Relaxed structures: AgNbO3/KNbO3 on Ba0.5Pb0.5TiO3(001)

Each layer is strained to the substrate's lattice, and an alloy is one ordered cell. In a superlattice, the layers' middles were held while the interfaces relaxed.

A superlattice of the two layers (Ag11K13Nb24O72), relaxed in r2SCAN:
120
Lattice="5.606 0 0 0 5.606 0 0 0.3463 47.5349" pbc="T T T"
Nb 2.793 2.694 -0.001
Nb 0.01 5.497 -0.003
O 4.293 1.519 0.091
O 4.116 4.322 0.09
Ag 2.82 0.125 1.925
Ag 5.587 2.929 1.925
O 2.562 2.8 1.966
O 0.24 5.603 1.966
O 4.453 1.73 3.696
O 3.955 4.533 3.696
Nb 0.029 0.293 3.913
Nb 2.774 3.096 3.914
O 1.617 1.275 4.126
O 1.185 4.078 4.126
O 5.262 0.091 5.859
Ag 2.822 0.151 5.895
O 3.147 2.894 5.859
Ag 5.587 2.954 5.895
O 1.281 1.645 7.559
O 1.522 4.448 7.559
Nb 0 0.126 7.811
Nb 2.803 2.929 7.811
O 4.084 1.41 8.063
O 4.325 4.213 8.063
O 0.364 0.157 9.764
Ag 2.81 0.157 9.764
O 2.439 2.96 9.764
Ag 5.599 2.96 9.764
O 4.325 1.708 11.464
O 4.084 4.511 11.464
Nb 0 0.189 11.716
Nb 2.803 2.992 11.716
O 1.522 1.473 11.968
O 1.281 4.276 11.968
Ag 2.796 0.22 13.669
O 5.242 0.22 13.669
Ag 0.007 3.023 13.669
O 3.167 3.023 13.669
O 1.2 1.852 15.403
O 1.605 4.655 15.371
Nb 2.784 2.856 15.617
Nb 0.026 5.651 15.614
O 4.444 4.222 15.836
O 3.974 1.427 15.865
Ag 2.787 0.179 17.567
O 0.273 0.308 17.567
Ag 0.013 2.962 17.577
O 2.534 3.207 17.553
O 4.375 1.913 19.386
O 4.015 4.735 19.397
Nb 5.596 0.147 19.529
Nb 2.812 2.961 19.509
O 1.586 1.559 19.586
O 1.194 4.334 19.742
K 2.793 0.245 21.532
O 5.518 0.442 21.499
Ag 0.02 3.006 21.521
O 2.951 3.117 21.498
O 1.396 4.557 23.437
Nb 5.596 0.221 23.492
O 1.394 1.769 23.461
Nb 2.811 3.023 23.482
O 4.19 4.573 23.524
O 4.203 1.752 23.56
O 0.041 0.336 25.487
K 2.781 0.309 25.497
K 5.589 3.111 25.49
O 2.79 3.156 25.494
Nb 5.515 0.331 27.497
O 1.438 1.732 27.501
O 4.24 1.743 27.483
Nb 2.709 3.136 27.49
O 1.437 4.549 27.508
O 4.244 4.535 27.487
O 0.005 0.344 29.497
K 2.785 0.341 29.505
O 2.819 3.145 29.5
K 5.587 3.143 29.504
Nb 0 0.346 31.501
O 1.401 1.748 31.5
O 4.204 1.747 31.502
Nb 2.803 3.149 31.501
O 1.402 4.551 31.5
O 4.205 4.55 31.502
O 0.001 0.346 33.505
K 2.803 0.346 33.505
K 0 3.149 33.505
O 2.802 3.149 33.505
Nb 0 0.346 35.51
O 1.401 1.748 35.51
O 4.204 1.747 35.509
Nb 2.803 3.149 35.51
O 1.402 4.551 35.51
O 4.205 4.55 35.509
K 2.803 0.346 37.514
O 5.605 0.346 37.514
K 0 3.149 37.514
O 2.804 3.149 37.514
O 1.394 1.782 39.514
O 4.211 1.781 39.523
Nb 2.802 3.054 39.52
O 1.408 4.585 39.514
O 4.199 4.585 39.522
Nb 0.001 5.857 39.519
O 0.013 0.362 41.522
K 0.001 3.105 41.521
O 2.79 3.165 41.522
K 2.802 5.908 41.521
O 1.398 1.775 43.547
O 4.209 1.773 43.501
Nb 2.807 3.043 43.527
O 1.406 4.578 43.547
O 4.2 4.576 43.501
Nb 5.602 5.846 43.525
O 5.542 0.361 45.528
K 0.001 3.093 45.519
O 2.867 3.164 45.528
K 2.802 5.896 45.519
O 1.467 1.703 47.418
O 1.336 4.505 47.418
